Relaxed crystal structures

Rh7As (Fm-3m), relaxed in r2SCAN:
{"group": "Fm-3m", "cell": {"a": 7.621}, "sites": [["Rh", "4a", 0, 0, 0], ["Rh", "24d", 0, 0.25, 0.25], ["As", "4b", 0.5, 0.5, 0.5]]}
